Relaxed structures: Fm-3m NaCl(100) on Pna21 CdP2(100)

9 cells of NaCl(100) on 5 of CdP2(100), with [01-1] along [012]; the film is strained by +2.6% and −1.8% in the plane and +0.1% along its normal. The learned potential PET-MAD placed the film on the substrate, for up to three pairs of terminations. DFT then relaxed up to 6 Å on each side of the interface, with the rest of the substrate held and the rest of the film rigid, and the same atoms of each slab alone.

The interface (40 Cd, 63 Cl, 63 Na and 80 P atoms), relaxed in r2SCAN+rVV10:
246
Lattice="-10.3401 5.4024 0 -5.1701 -10.8047 0 0 0 50.4" pbc="T T F"
P -5.818 -8.306 6.607
P -10.988 -2.904 6.607
P -5.818 -2.904 6.607
P -10.988 2.499 6.607
P -5.818 2.499 6.607
Cd -12.715 -4.758 6.892
Cd -7.545 -4.758 6.892
Cd -2.375 -4.758 6.892
Cd -7.545 0.645 6.892
Cd -2.375 0.645 6.892
P -12.099 -6.962 7.899
P -6.929 -6.962 7.899
P -12.099 -1.56 7.899
P -6.929 -1.56 7.899
P -1.759 -1.56 7.899
P -4.46 -9.308 8.051
P -9.63 -3.906 8.051
P -4.46 -3.906 8.051
P -9.63 1.497 8.051
P -4.46 1.497 8.051
P -8.552 -7.787 9.157
P -13.722 -2.385 9.157
P -8.552 -2.385 9.157
P -3.382 -2.385 9.157
P -8.552 3.017 9.157
Cd -10.326 -5.959 9.498
Cd -5.156 -5.959 9.498
Cd -10.326 -0.557 9.498
Cd -5.156 -0.557 9.498
Cd -10.326 4.845 9.498
Cd -7.752 -8.645 11.391
Cd -12.922 -3.242 11.391
Cd -7.752 -3.242 11.391
Cd -2.582 -3.242 11.391
Cd -7.752 2.16 11.391
P -11.135 -5.085 11.726
P -5.965 -5.085 11.726
P -11.135 0.318 11.726
P -5.965 0.318 11.726
P -0.795 0.318 11.726
P -12.153 -6.628 12.85
P -6.983 -6.628 12.85
P -12.153 -1.226 12.85
P -6.983 -1.226 12.85
P -1.813 -1.226 12.85
P -14.738 -4.176 12.974
P -9.568 -4.176 12.974
P -4.398 -4.176 12.974
P -9.568 1.226 12.974
P -4.398 1.226 12.974
P -13.72 -5.72 14.098
P -8.55 -5.72 14.098
P -3.38 -5.72 14.098
P -8.55 -0.317 14.098
P -3.38 -0.317 14.098
Cd -10.337 -7.562 14.433
Cd -5.167 -7.562 14.433
Cd -10.337 -2.16 14.433
Cd -5.167 -2.16 14.433
Cd -10.337 3.242 14.433
Cd -12.922 -4.861 16.351
Cd -7.752 -4.861 16.351
Cd -2.582 -4.861 16.351
Cd -7.752 0.541 16.351
Cd -2.582 0.541 16.351
P -5.965 -8.421 16.686
P -11.135 -3.019 16.686
P -5.965 -3.019 16.686
P -11.135 2.384 16.686
P -5.965 2.384 16.686
P -12.153 -6.877 17.809
P -6.983 -6.877 17.809
P -12.153 -1.475 17.809
P -6.983 -1.475 17.809
P -1.813 -1.475 17.809
P -14.738 -3.927 17.934
P -9.568 -3.927 17.934
P -4.398 -3.927 17.934
P -9.568 1.475 17.934
P -4.398 1.475 17.934
P -8.55 -7.786 19.057
P -13.72 -2.384 19.057
P -8.55 -2.384 19.057
P -3.38 -2.384 19.057
P -8.55 3.019 19.057
Cd -10.337 -5.943 19.392
Cd -5.167 -5.944 19.392
Cd -10.337 -0.541 19.392
Cd -5.167 -0.541 19.392
Cd -10.337 4.861 19.392
Cd -7.771 -8.627 21.341
Cd -7.751 -3.269 21.291
Cd -2.557 -3.29 21.282
Cd -12.918 -3.213 21.311
Cd -7.758 2.146 21.309
P -11.156 -5.064 21.617
P -6.012 -5.138 21.636
P -5.943 0.324 21.63
P -0.834 0.318 21.61
P -11.1 0.297 21.676
P -12.242 -6.582 22.722
P -7.018 -1.209 22.712
P -1.873 -1.228 22.719
P -14.729 -4.22 22.849
P -4.384 -4.241 22.829
P -12.186 -1.213 22.81
P -7.043 -6.61 22.853
P -9.561 -4.186 22.881
P -4.362 1.136 22.943
P -9.525 1.208 22.951
Cd -10.169 -7.439 23.895
Cd -4.966 -7.512 24.102
P -13.615 -5.567 24.116
P -3.278 -5.559 24.132
Cd -5.074 -2.146 24.082
Cd -10.123 -2.033 24.102
P -8.361 -0.198 24.127
Cd -10.228 3.381 24.117
P -8.496 -5.551 24.176
P -3.247 -0.276 24.167
Cl -6.067 -3.153 26.62
Cl -4.577 -8.616 26.818
Cl -0.899 -1.642 26.776
Na -7.165 -9.714 26.851
Na -13.842 -5.964 27.047
Na -8.672 -4.367 26.965
Cl -9.748 -1.714 27.017
Na -7.144 -0.495 26.959
Na -5.279 -5.884 27.111
Cl -11.276 -5.142 27.103
Na -3.499 -2.387 27.143
Na -10.442 1.056 27.107
Cl -7.919 2.164 27.097
Cl -7.817 -7.034 27.174
Na -12.326 -2.471 27.159
Cl -4.57 0.303 27.226
Na -10.471 -7.822 27.289
Cl -2.68 -5.1 27.366
Cl -7.024 -9.7 29.799
Na -4.508 -8.712 29.832
Cl -13.944 -5.989 29.821
Cl -8.705 -4.235 29.808
Na -0.977 -1.551 29.846
Cl -7.086 -0.656 29.815
Na -7.878 -6.975 29.887
Cl -5.324 -5.991 29.868
Na -11.318 -5.127 29.863
Na -6.165 -3.285 29.857
Cl -12.247 -2.468 29.891
Cl -3.581 -2.411 29.872
Na -9.65 -1.581 29.863
Na -4.477 0.273 29.909
Cl -10.454 1.163 29.879
Na -7.897 2.085 29.861
Cl -10.486 -7.821 29.957
Na -2.713 -5.134 29.981
Na -7.038 -9.638 32.654
Cl -4.453 -8.737 32.654
Na -10.484 -7.837 32.654
Cl -7.899 -6.937 32.654
Na -13.931 -6.036 32.654
Na -5.314 -6.036 32.654
Cl -11.346 -5.136 32.654
Cl -2.729 -5.136 32.654
Na -8.761 -4.235 32.654
Cl -6.176 -3.335 32.654
Na -12.208 -2.435 32.654
Na -3.591 -2.435 32.654
Cl -9.623 -1.534 32.654
Cl -1.006 -1.534 32.654
Na -7.038 -0.634 32.654
Cl -4.453 0.267 32.654
Na -10.484 1.167 32.654
Cl -7.899 2.067 32.654
Cl -7.038 -9.638 35.433
Na -4.453 -8.737 35.433
Cl -10.484 -7.837 35.433
Na -7.899 -6.937 35.433
Cl -13.931 -6.036 35.433
Cl -5.314 -6.036 35.433
Na -11.346 -5.136 35.433
Na -2.729 -5.136 35.433
Cl -8.761 -4.235 35.433
Na -6.176 -3.335 35.433
Cl -12.208 -2.435 35.433
Cl -3.591 -2.435 35.433
Na -9.623 -1.534 35.433
Na -1.006 -1.534 35.433
Cl -7.038 -0.634 35.433
Na -4.453 0.267 35.433
Cl -10.484 1.167 35.433
Na -7.899 2.067 35.433
Na -7.038 -9.638 38.211
Cl -4.453 -8.737 38.211
Na -10.484 -7.837 38.211
Cl -7.899 -6.937 38.211
Na -13.931 -6.036 38.211
Na -5.314 -6.036 38.211
Cl -11.346 -5.136 38.211
Cl -2.729 -5.136 38.211
Na -8.761 -4.235 38.211
Cl -6.176 -3.335 38.211
Na -12.208 -2.435 38.211
Na -3.591 -2.435 38.211
Cl -9.623 -1.534 38.211
Cl -1.006 -1.534 38.211
Na -7.038 -0.634 38.211
Cl -4.453 0.267 38.211
Na -10.484 1.167 38.211
Cl -7.899 2.067 38.211
Cl -7.034 -9.636 40.977
Na -4.443 -8.73 41.008
Cl -10.481 -7.835 40.977
Na -7.89 -6.929 41.008
Cl -13.928 -6.034 40.977
Cl -5.311 -6.034 40.977
Na -11.336 -5.128 41.008
Na -2.72 -5.128 41.008
Cl -8.758 -4.234 40.977
Na -6.166 -3.328 41.008
Cl -12.205 -2.433 40.977
Cl -3.588 -2.433 40.977
Na -9.613 -1.527 41.008
Na -0.996 -1.527 41.008
Cl -7.034 -0.632 40.977
Na -4.443 0.274 41.008
Cl -10.481 1.169 40.977
Na -7.89 2.075 41.008
Na -7.036 -9.635 43.714
Na -10.483 -7.834 43.714
Na -13.93 -6.033 43.714
Na -5.313 -6.033 43.714
Na -8.76 -4.233 43.714
Na -12.206 -2.432 43.714
Na -3.59 -2.432 43.714
Na -7.036 -0.631 43.714
Na -10.483 1.17 43.714
Cl -4.451 -8.737 43.82
Cl -7.898 -6.936 43.82
Cl -11.345 -5.135 43.82
Cl -2.728 -5.135 43.82
Cl -6.175 -3.334 43.82
Cl -9.621 -1.533 43.82
Cl -1.005 -1.534 43.82
Cl -4.451 0.267 43.82
Cl -7.898 2.068 43.82

The strained slab of Fm-3m NaCl(100) alone (63 Cl and 63 Na atoms), relaxed in r2SCAN+rVV10:
126
Lattice="-10.3401 5.4024 0 -5.1701 -10.8047 0 0 0 30.24" pbc="T T F"
Cl -4.451 -8.743 6.737
Cl -7.894 -6.944 6.742
Cl -11.341 -5.141 6.738
Cl -2.722 -5.14 6.732
Cl -6.17 -3.341 6.747
Cl -9.616 -1.542 6.739
Cl -1 -1.54 6.742
Cl -4.445 0.258 6.738
Cl -7.895 2.06 6.742
Na -7.032 -9.644 6.844
Na -10.478 -7.844 6.849
Na -13.928 -6.042 6.849
Na -5.308 -6.039 6.847
Na -8.756 -4.243 6.847
Na -12.199 -2.44 6.838
Na -3.584 -2.443 6.844
Na -7.03 -0.645 6.845
Na -10.477 1.164 6.847
Na -4.453 -8.742 9.539
Na -7.896 -6.947 9.54
Na -11.342 -5.141 9.539
Na -2.726 -5.147 9.533
Na -6.173 -3.342 9.55
Na -9.619 -1.543 9.538
Na -1.004 -1.544 9.542
Na -4.452 0.257 9.538
Na -7.893 2.058 9.542
Cl -7.035 -9.648 9.577
Cl -10.48 -7.846 9.574
Cl -13.927 -6.044 9.577
Cl -5.312 -6.044 9.577
Cl -8.757 -4.244 9.575
Cl -12.206 -2.441 9.572
Cl -3.588 -2.446 9.577
Cl -7.035 -0.643 9.575
Cl -10.482 1.16 9.578
Na -7.035 -9.648 12.342
Cl -4.45 -8.747 12.342
Na -10.482 -7.847 12.342
Cl -7.897 -6.946 12.342
Na -13.929 -6.046 12.342
Na -5.312 -6.046 12.342
Cl -11.344 -5.146 12.342
Cl -2.727 -5.146 12.342
Na -8.759 -4.245 12.342
Cl -6.173 -3.345 12.342
Na -12.205 -2.444 12.342
Na -3.588 -2.444 12.342
Cl -9.62 -1.544 12.342
Cl -1.004 -1.544 12.342
Na -7.035 -0.644 12.342
Cl -4.45 0.257 12.342
Na -10.482 1.157 12.342
Cl -7.897 2.058 12.342
Cl -7.035 -9.648 15.12
Na -4.45 -8.747 15.12
Cl -10.482 -7.847 15.12
Na -7.897 -6.946 15.12
Cl -13.929 -6.046 15.12
Cl -5.312 -6.046 15.12
Na -11.344 -5.146 15.12
Na -2.727 -5.146 15.12
Cl -8.759 -4.245 15.12
Na -6.173 -3.345 15.12
Cl -12.205 -2.444 15.12
Cl -3.588 -2.444 15.12
Na -9.62 -1.544 15.12
Na -1.004 -1.544 15.12
Cl -7.035 -0.644 15.12
Na -4.45 0.257 15.12
Cl -10.482 1.157 15.12
Na -7.897 2.058 15.12
Na -7.035 -9.648 17.899
Cl -4.45 -8.747 17.899
Na -10.482 -7.847 17.899
Cl -7.897 -6.946 17.899
Na -13.929 -6.046 17.899
Na -5.312 -6.046 17.899
Cl -11.344 -5.146 17.899
Cl -2.727 -5.146 17.899
Na -8.759 -4.245 17.899
Cl -6.173 -3.345 17.899
Na -12.205 -2.444 17.899
Na -3.588 -2.444 17.899
Cl -9.62 -1.544 17.899
Cl -1.004 -1.544 17.899
Na -7.035 -0.644 17.899
Cl -4.45 0.257 17.899
Na -10.482 1.157 17.899
Cl -7.897 2.058 17.899
Cl -7.032 -9.646 20.665
Na -4.441 -8.74 20.696
Cl -10.479 -7.845 20.665
Na -7.887 -6.939 20.696
Cl -13.926 -6.044 20.665
Cl -5.309 -6.044 20.665
Na -11.334 -5.138 20.696
Na -2.717 -5.138 20.696
Cl -8.755 -4.243 20.665
Na -6.164 -3.337 20.696
Cl -12.202 -2.443 20.665
Cl -3.585 -2.443 20.665
Na -9.611 -1.537 20.696
Na -0.994 -1.537 20.696
Cl -7.032 -0.642 20.665
Na -4.441 0.264 20.696
Cl -10.479 1.159 20.665
Na -7.887 2.065 20.696
Na -7.034 -9.645 23.401
Na -10.48 -7.844 23.401
Na -13.927 -6.043 23.401
Na -5.311 -6.043 23.401
Na -8.757 -4.243 23.401
Na -12.204 -2.442 23.401
Na -3.587 -2.442 23.401
Na -7.034 -0.641 23.401
Na -10.48 1.16 23.401
Cl -4.449 -8.746 23.508
Cl -7.896 -6.946 23.508
Cl -11.342 -5.145 23.508
Cl -2.726 -5.145 23.508
Cl -6.172 -3.344 23.508
Cl -9.619 -1.543 23.508
Cl -1.002 -1.543 23.508
Cl -4.449 0.257 23.508
Cl -7.896 2.058 23.508
